Relaxed point defects in RuSi (P213)

Each is one defect in a periodic cell, named by the atoms that it adds and removes. Nearby atoms may have rearranged, and its site needn't be the most stable one. Unless it was free, the lattice is the bulk crystal's, which may come from another functional.

One interstitial Os atom (OsRu36Si36), loosely relaxed in HSE06:
73
Lattice="0 -4.7053 -9.4105 -9.4105 0 4.7053 -4.7053 9.4105 0" pbc="T T T"
Ru -5.315 2.903 -7.631
Si -2.776 -2.719 -7.497
Si -5.043 -4.24 -6.721
Si -5.096 0.439 -6.678
Si -5.227 5.119 -6.685
Ru -7.575 -0.596 -6.512
Ru -2.901 -0.511 -6.514
Ru -7.594 4.16 -6.481
Ru -6.436 -2.968 -5.333
Ru -1.798 -2.874 -5.312
Ru -11.192 1.74 -5.32
Ru -6.498 1.766 -5.288
Si -9.032 -1.927 -5.183
Si -4.245 -1.9 -5.18
Si -8.903 2.663 -5.18
Si -4.368 2.698 -5.025
Si -11.072 4.007 -4.776
Si -11.364 -0.416 -4.318
Si -6.592 -0.399 -4.334
Si -1.926 -0.363 -4.323
Si -6.584 4.299 -4.294
Ru -8.894 -4.135 -4.191
Ru -8.807 0.508 -4.212
Ru -8.762 5.244 -4.164
Ru -4.142 0.553 -4.139
Ru -4.269 5.246 -4.071
Ru -5.2 -1.812 -3.009
Ru -9.784 2.825 -2.95
Ru -5.303 7.655 -2.952
Si -7.705 -2.398 -2.873
Ru -10.004 -1.76 -2.938
Ru -5.298 2.857 -2.88
Os -11.079 5.224 -2.946
Si -2.765 1.944 -2.791
Si -12.158 2.028 -2.776
Si -7.419 6.701 -2.821
Si -7.485 1.9 -2.73
Si -5.141 0.399 -1.952
Si -9.835 0.489 -1.985
Si -5.122 5.093 -1.896
Ru -2.939 -0.55 -1.79
Ru -7.674 -0.442 -1.771
Ru -2.929 4.129 -1.796
Ru -7.516 4.107 -1.726
Ru -12.585 4.096 -1.638
Si -9.35 5.404 -1.623
Ru -11.198 1.819 -0.583
Ru -1.798 1.806 -0.594
Ru -6.488 6.513 -0.587
Ru -6.47 1.762 -0.525
Si -8.976 -1.94 -0.388
Si -9.004 2.769 -0.431
Si -4.288 2.756 -0.434
Ru -11.278 6.511 -0.382
Si -9.014 7.543 -0.357
Si -4.322 7.499 -0.425
Si -6.702 -0.445 0.429
Si -6.587 4.319 0.442
Si -6.611 9.014 0.379
Si -11.433 4.302 0.454
Ru -4.107 5.313 0.55
Ru -8.872 0.6 0.578
Ru -4.099 0.577 0.552
Ru -8.789 5.282 0.617
Ru -9.984 2.948 1.762
Ru -5.219 2.929 1.768
Ru -9.938 7.656 1.817
Si -7.444 1.942 1.891
Si -12.182 6.612 1.873
Si -7.462 6.671 1.938
Si -9.851 0.417 2.758
Si -9.787 5.086 2.777
Ru -12.379 8.803 2.823

One interstitial Os atom (OsRu36Si36, charge -1, atomic moments summing to 3.1 μB), relaxed in HSE06:
73
Lattice="0 -4.7053 -9.4105 -9.4105 0 4.7053 -4.7053 9.4105 0" pbc="T T T"
Ru -5.305 2.875 -7.623
Si -2.771 -2.714 -7.496
Si -5.041 -4.23 -6.709
Si -5.101 0.44 -6.675
Si -5.222 5.103 -6.679
Ru -7.577 -0.589 -6.524
Ru -2.911 -0.512 -6.506
Ru -7.585 4.155 -6.491
Ru -6.444 -2.91 -5.319
Ru -1.781 -2.877 -5.316
Ru -11.181 1.735 -5.333
Ru -6.499 1.763 -5.272
Si -9.03 -1.929 -5.182
Si -4.245 -1.898 -5.154
Si -8.895 2.677 -5.158
Si -4.366 2.685 -5.028
Si -11.037 4.001 -4.81
Si -11.367 -0.412 -4.323
Si -6.6 -0.406 -4.335
Si -1.933 -0.374 -4.314
Si -6.59 4.31 -4.291
Ru -8.954 -4.14 -4.183
Ru -8.808 0.504 -4.21
Ru -8.756 5.278 -4.195
Ru -4.155 0.537 -4.122
Ru -4.241 5.254 -4.07
Os -11.104 5.214 -2.989
Si -7.715 -2.401 -2.909
Ru -5.239 -1.78 -2.939
Ru -10.012 -1.745 -2.945
Ru -9.818 2.771 -2.934
Ru -5.295 2.864 -2.882
Ru -5.305 7.653 -2.949
Si -2.763 1.945 -2.792
Si -12.16 2.016 -2.76
Si -7.421 6.693 -2.817
Si -7.499 1.903 -2.72
Si -9.85 0.495 -1.978
Si -5.132 0.409 -1.929
Si -5.122 5.1 -1.897
Ru -7.687 -0.464 -1.76
Ru -2.928 -0.544 -1.789
Ru -2.934 4.13 -1.797
Ru -7.493 4.108 -1.712
Si -9.348 5.365 -1.673
Ru -12.565 4.095 -1.622
Ru -1.803 1.816 -0.599
Ru -6.478 6.523 -0.58
Ru -6.471 1.748 -0.527
Ru -11.217 1.808 -0.543
Si -9.013 2.759 -0.451
Ru -11.26 6.525 -0.453
Si -8.988 -1.936 -0.391
Si -4.291 2.755 -0.433
Si -8.995 7.54 -0.366
Si -4.309 7.521 -0.414
Si -6.695 -0.441 0.433
Si -6.587 4.327 0.446
Si -6.6 9.014 0.386
Si -11.42 4.308 0.454
Ru -4.108 5.311 0.547
Ru -8.874 0.604 0.579
Ru -4.091 0.578 0.558
Ru -8.803 5.287 0.597
Ru -9.981 2.95 1.765
Ru -5.222 2.932 1.764
Ru -9.928 7.653 1.796
Si -7.443 1.937 1.9
Si -12.173 6.622 1.868
Si -7.46 6.662 1.94
Si -9.842 0.408 2.773
Si -9.783 5.093 2.765
Ru -12.362 8.795 2.798

One interstitial Os atom (OsRu36Si36, charge -2, atomic moments summing to 2 μB), loosely relaxed in HSE06:
73
Lattice="0 -4.7053 -9.4105 -9.4105 0 4.7053 -4.7053 9.4105 0" pbc="T T T"
Ru -5.309 2.871 -7.617
Si -2.768 -2.71 -7.501
Si -5.036 -4.227 -6.721
Si -5.1 0.442 -6.676
Si -5.229 5.101 -6.677
Ru -7.572 -0.59 -6.522
Ru -2.908 -0.508 -6.509
Ru -7.584 4.154 -6.49
Ru -6.424 -2.925 -5.335
Ru -1.781 -2.869 -5.319
Ru -11.185 1.745 -5.339
Ru -6.502 1.757 -5.269
Si -9.019 -1.933 -5.175
Si -4.242 -1.897 -5.165
Si -8.897 2.68 -5.158
Si -4.374 2.687 -5.026
Si -11.024 4.018 -4.819
Si -11.357 -0.405 -4.327
Si -6.603 -0.411 -4.324
Si -1.932 -0.373 -4.317
Si -6.595 4.312 -4.286
Ru -8.959 -4.14 -4.172
Ru -8.814 0.507 -4.229
Ru -8.761 5.278 -4.204
Ru -4.15 0.544 -4.125
Ru -4.27 5.243 -4.063
Ru -5.202 -1.802 -2.977
Os -11.103 5.211 -2.978
Ru -5.309 7.655 -2.954
Si -7.705 -2.405 -2.863
Ru -10.007 -1.742 -2.944
Ru -9.816 2.768 -2.931
Ru -5.301 2.856 -2.88
Si -2.762 1.945 -2.793
Si -12.157 2.026 -2.762
Si -7.422 6.689 -2.816
Si -7.503 1.9 -2.72
Si -9.849 0.501 -1.981
Si -5.141 0.395 -1.941
Si -5.125 5.094 -1.89
Ru -2.93 -0.546 -1.786
Ru -7.687 -0.431 -1.775
Ru -2.934 4.13 -1.797
Ru -7.491 4.112 -1.714
Si -9.356 5.367 -1.663
Ru -12.575 4.09 -1.617
Ru -1.801 1.816 -0.599
Ru -6.472 6.528 -0.583
Ru -6.466 1.749 -0.524
Ru -11.218 1.81 -0.542
Si -8.969 -1.94 -0.39
Si -9.012 2.766 -0.447
Si -4.288 2.751 -0.44
Ru -11.294 6.499 -0.394
Si -9.018 7.529 -0.381
Si -4.307 7.525 -0.409
Si -6.709 -0.451 0.425
Si -6.58 4.33 0.442
Si -6.598 9.011 0.384
Si -11.433 4.302 0.463
Ru -4.102 5.315 0.547
Ru -8.873 0.607 0.583
Ru -4.087 0.579 0.554
Ru -8.784 5.284 0.595
Ru -5.216 2.936 1.756
Ru -9.98 2.956 1.766
Ru -9.928 7.662 1.797
Si -7.437 1.939 1.897
Si -12.183 6.619 1.866
Si -7.464 6.663 1.944
Si -9.845 0.41 2.771
Si -9.775 5.098 2.765
Ru -12.372 8.796 2.8

One interstitial Os atom (OsRu36Si36, charge -3, atomic moments summing to 1 μB), loosely relaxed in HSE06:
73
Lattice="0 -4.7053 -9.4105 -9.4105 0 4.7053 -4.7053 9.4105 0" pbc="T T T"
Ru -5.307 2.861 -7.603
Si -2.763 -2.711 -7.502
Si -5.036 -4.226 -6.717
Si -5.107 0.444 -6.678
Si -5.215 5.09 -6.671
Ru -7.574 -0.582 -6.528
Ru -2.912 -0.506 -6.512
Ru -7.581 4.15 -6.48
Ru -11.176 1.746 -5.352
Ru -6.433 -2.9 -5.332
Ru -1.761 -2.862 -5.326
Ru -6.508 1.757 -5.263
Si -9.02 -1.934 -5.186
Si -4.241 -1.885 -5.159
Si -8.899 2.704 -5.113
Si -4.383 2.681 -5.021
Si -11.003 4.018 -4.808
Si -11.351 -0.401 -4.335
Si -6.601 -0.406 -4.327
Si -1.939 -0.387 -4.311
Si -6.612 4.338 -4.273
Ru -8.98 -4.159 -4.186
Ru -8.811 0.501 -4.23
Ru -8.79 5.344 -4.248
Ru -4.158 0.537 -4.119
Ru -4.268 5.238 -4.066
Ru -5.204 -1.794 -2.968
Ru -10.007 -1.742 -2.955
Os -11.126 5.218 -2.977
Ru -5.301 7.654 -2.952
Si -7.702 -2.38 -2.93
Ru -9.862 2.7 -2.895
Ru -5.306 2.854 -2.882
Si -2.758 1.946 -2.797
Si -7.419 6.682 -2.817
Si -7.52 1.9 -2.71
Si -12.161 1.99 -2.74
Si -9.863 0.494 -1.965
Si -5.138 0.394 -1.933
Si -5.126 5.095 -1.891
Ru -2.927 -0.546 -1.786
Ru -7.695 -0.442 -1.771
Ru -2.935 4.129 -1.801
Ru -7.47 4.127 -1.722
Si -9.357 5.347 -1.687
Ru -12.558 4.06 -1.609
Ru -1.802 1.818 -0.608
Ru -6.459 6.542 -0.58
Ru -6.47 1.74 -0.526
Ru -11.241 1.799 -0.494
Si -9.019 2.761 -0.469
Si -8.957 -1.947 -0.393
Si -4.29 2.746 -0.446
Ru -11.286 6.496 -0.382
Si -9.019 7.524 -0.392
Si -4.294 7.535 -0.398
Si -6.709 -0.458 0.425
Si -6.573 4.341 0.435
Si -6.591 9.009 0.386
Si -11.431 4.302 0.469
Ru -4.098 5.313 0.543
Ru -8.872 0.608 0.588
Ru -4.079 0.579 0.557
Ru -8.775 5.288 0.582
Ru -5.219 2.939 1.749
Ru -9.971 2.964 1.766
Ru -9.918 7.666 1.791
Si -7.437 1.945 1.893
Si -12.174 6.621 1.859
Si -7.47 6.667 1.948
Si -9.841 0.405 2.774
Si -9.768 5.109 2.754
Ru -12.356 8.801 2.8

One interstitial Os atom (OsRu36Si36, charge -4), relaxed in HSE06:
73
Lattice="0 -4.7053 -9.4105 -9.4105 0 4.7053 -4.7053 9.4105 0" pbc="T T T"
Ru -5.307 2.827 -7.588
Si -2.76 -2.705 -7.508
Si -5.043 -4.226 -6.713
Si -5.111 0.441 -6.681
Si -5.217 5.072 -6.664
Ru -7.571 -0.58 -6.53
Ru -2.918 -0.502 -6.507
Ru -7.578 4.146 -6.477
Ru -11.175 1.759 -5.355
Ru -1.757 -2.864 -5.336
Ru -6.404 -2.85 -5.315
Si -9.005 -1.956 -5.183
Si -4.232 -1.888 -5.155
Ru -6.51 1.751 -5.249
Si -8.905 2.719 -5.103
Si -4.388 2.68 -5.021
Si -11.014 4.038 -4.816
Si -11.351 -0.393 -4.345
Si -6.603 -0.409 -4.32
Si -1.937 -0.388 -4.308
Si -6.61 4.338 -4.273
Ru -9.051 -4.187 -4.16
Ru -8.822 0.519 -4.228
Ru -8.786 5.329 -4.245
Ru -4.153 0.541 -4.11
Ru -4.272 5.231 -4.069
Si -7.725 -2.369 -2.963
Ru -5.185 -1.795 -2.957
Ru -10.013 -1.721 -2.965
Os -11.142 5.245 -2.988
Ru -5.304 7.649 -2.956
Ru -9.884 2.707 -2.883
Ru -5.304 2.856 -2.881
Si -2.75 1.948 -2.799
Si -7.421 6.679 -2.814
Si -7.525 1.904 -2.712
Si -12.167 1.98 -2.739
Si -9.865 0.496 -1.965
Si -5.132 0.391 -1.931
Si -5.122 5.097 -1.89
Ru -2.921 -0.548 -1.778
Ru -7.689 -0.439 -1.782
Ru -2.934 4.132 -1.806
Ru -7.474 4.127 -1.725
Si -9.368 5.348 -1.697
Ru -12.546 4.049 -1.608
Ru -1.806 1.823 -0.615
Ru -6.449 6.539 -0.581
Ru -6.469 1.737 -0.529
Ru -11.239 1.795 -0.487
Si -4.284 2.742 -0.45
Si -9.018 2.761 -0.466
Si -8.947 -1.952 -0.399
Ru -11.303 6.489 -0.385
Si -9.02 7.516 -0.404
Si -4.293 7.559 -0.394
Si -6.71 -0.468 0.423
Si -6.571 4.343 0.435
Si -6.588 9.004 0.399
Si -11.432 4.297 0.474
Ru -4.093 5.313 0.536
Ru -8.871 0.613 0.591
Ru -4.074 0.575 0.563
Ru -8.776 5.284 0.575
Ru -5.213 2.939 1.735
Ru -9.966 2.969 1.768
Ru -9.907 7.658 1.778
Si -7.421 1.942 1.903
Si -12.175 6.622 1.856
Si -7.475 6.662 1.957
Si -9.83 0.393 2.792
Si -9.76 5.119 2.753
Ru -12.339 8.803 2.774

One interstitial Os atom (OsRu36Si36, charge +4), loosely relaxed in HSE06:
73
Lattice="0 -4.7053 -9.4105 -9.4105 0 4.7053 -4.7053 9.4105 0" pbc="T T T"
Ru -5.274 2.923 -7.634
Si -2.765 -2.774 -7.503
Si -5.182 -4.295 -6.669
Si -5.152 0.448 -6.67
Si -5.124 5.159 -6.719
Ru -2.837 -0.446 -6.602
Ru -7.617 -0.525 -6.495
Ru -7.637 4.143 -6.548
Ru -6.829 -2.985 -5.493
Si -4.14 -1.712 -5.383
Ru -1.795 -2.887 -5.286
Ru -11.229 1.766 -5.275
Si -9.08 -1.879 -5.153
Ru -6.486 1.802 -5.248
Si -9.051 2.664 -5.234
Si -4.232 2.733 -5.155
Si -6.256 4.247 -4.564
Si -11.366 -0.404 -4.32
Si -1.93 -0.402 -4.296
Si -11.459 4.159 -4.286
Ru -8.902 -4.135 -4.189
Si -6.685 -0.427 -4.243
Ru -8.849 0.557 -4.159
Ru -4.148 0.576 -4.15
Ru -4.122 5.261 -4.176
Ru -8.458 4.688 -4.105
Os -5.149 -3.007 -3.863
Ru -10.012 -1.793 -2.963
Ru -9.972 2.852 -2.907
Ru -5.25 2.938 -2.886
Ru -5.302 7.58 -2.921
Si -7.466 1.935 -2.767
Si -12.199 1.961 -2.791
Si -2.715 1.985 -2.819
Si -7.578 -2.771 -2.734
Si -7.456 6.573 -2.737
Ru -5.33 -1.396 -2.415
Si -9.848 0.424 -1.97
Si -5.119 5.128 -1.951
Si -4.83 0.812 -1.852
Ru -7.723 -0.586 -1.781
Ru -2.875 -0.583 -1.785
Ru -12.323 4.162 -1.816
Ru -2.919 4.153 -1.795
Ru -7.638 4.085 -1.676
Si -9.841 4.952 -1.727
Ru -11.209 1.801 -0.571
Ru -6.506 1.763 -0.552
Ru -1.808 1.793 -0.61
Ru -6.512 6.476 -0.557
Ru -11.22 6.508 -0.536
Si -9.028 -1.92 -0.389
Si -9.008 2.7 -0.406
Si -4.275 2.836 -0.359
Si -4.344 7.454 -0.432
Si -8.916 7.473 -0.291
Si -6.684 -0.436 0.399
Si -11.356 4.289 0.415
Si -6.626 9.004 0.395
Si -6.645 4.313 0.472
Ru -8.889 0.524 0.56
Ru -4.133 0.566 0.555
Ru -8.857 5.282 0.6
Ru -4.163 5.291 0.553
Si -7.524 2.021 1.752
Ru -9.968 2.929 1.768
Ru -5.234 2.904 1.803
Ru -10.007 7.63 1.8
Si -12.193 6.634 1.938
Si -7.452 6.639 1.946
Si -9.839 0.386 2.758
Si -9.833 5.116 2.767
Ru -12.374 8.776 2.926

One interstitial Os atom (OsRu36Si36, charge +3, atomic moments summing to 0.9 μB), loosely relaxed in HSE06:
73
Lattice="0 -4.7053 -9.4105 -9.4105 0 4.7053 -4.7053 9.4105 0" pbc="T T T"
Ru -5.262 2.93 -7.644
Si -2.774 -2.77 -7.483
Si -5.169 -4.298 -6.679
Si -5.159 0.464 -6.687
Si -5.114 5.164 -6.718
Ru -7.637 4.147 -6.58
Ru -7.629 -0.506 -6.518
Ru -2.913 -0.513 -6.543
Ru -6.689 -2.911 -5.465
Si -4.395 -1.733 -5.37
Ru -1.797 -2.914 -5.282
Ru -11.23 1.777 -5.286
Ru -6.499 1.827 -5.263
Si -9.056 2.649 -5.262
Si -9.035 -1.901 -5.151
Si -4.237 2.732 -5.154
Si -6.252 4.243 -4.582
Si -11.368 -0.407 -4.315
Si -6.677 -0.398 -4.286
Si -1.969 -0.434 -4.308
Si -11.394 4.237 -4.306
Ru -8.862 -4.124 -4.175
Ru -8.852 0.547 -4.168
Ru -4.12 5.263 -4.167
Ru -4.165 0.591 -4.141
Ru -8.434 4.607 -4.104
Os -5.037 -3.067 -3.623
Ru -10.025 -1.795 -2.951
Ru -9.987 2.816 -2.902
Ru -5.245 2.945 -2.884
Ru -5.288 7.587 -2.924
Si -7.547 -2.771 -2.754
Si -12.203 1.947 -2.79
Si -7.469 1.932 -2.78
Si -2.697 1.98 -2.827
Si -7.43 6.59 -2.741
Ru -5.395 -1.269 -2.454
Si -9.883 0.411 -1.975
Si -5.114 5.13 -1.946
Ru -7.758 -0.593 -1.787
Ru -2.863 -0.581 -1.788
Si -4.749 0.858 -1.823
Ru -12.321 4.149 -1.803
Ru -2.907 4.157 -1.798
Ru -7.636 4.066 -1.666
Si -9.87 4.854 -1.663
Ru -6.508 1.743 -0.574
Ru -11.222 1.781 -0.569
Ru -1.785 1.796 -0.607
Ru -6.502 6.482 -0.562
Ru -11.223 6.506 -0.546
Si -9.043 -1.935 -0.402
Si -8.993 2.67 -0.402
Si -4.279 2.853 -0.369
Si -4.316 7.469 -0.43
Si -8.939 7.472 -0.329
Si -6.686 -0.442 0.374
Si -11.364 4.292 0.429
Si -6.623 9.013 0.394
Ru -4.128 0.583 0.546
Si -6.662 4.326 0.463
Ru -4.156 5.289 0.548
Ru -8.883 0.524 0.565
Ru -8.869 5.282 0.594
Si -7.529 1.991 1.802
Ru -9.963 2.921 1.763
Ru -5.275 2.928 1.755
Ru -10.007 7.641 1.78
Si -12.194 6.656 1.929
Si -7.454 6.65 1.919
Si -9.838 0.381 2.758
Si -9.848 5.111 2.761
Ru -12.356 8.813 2.914
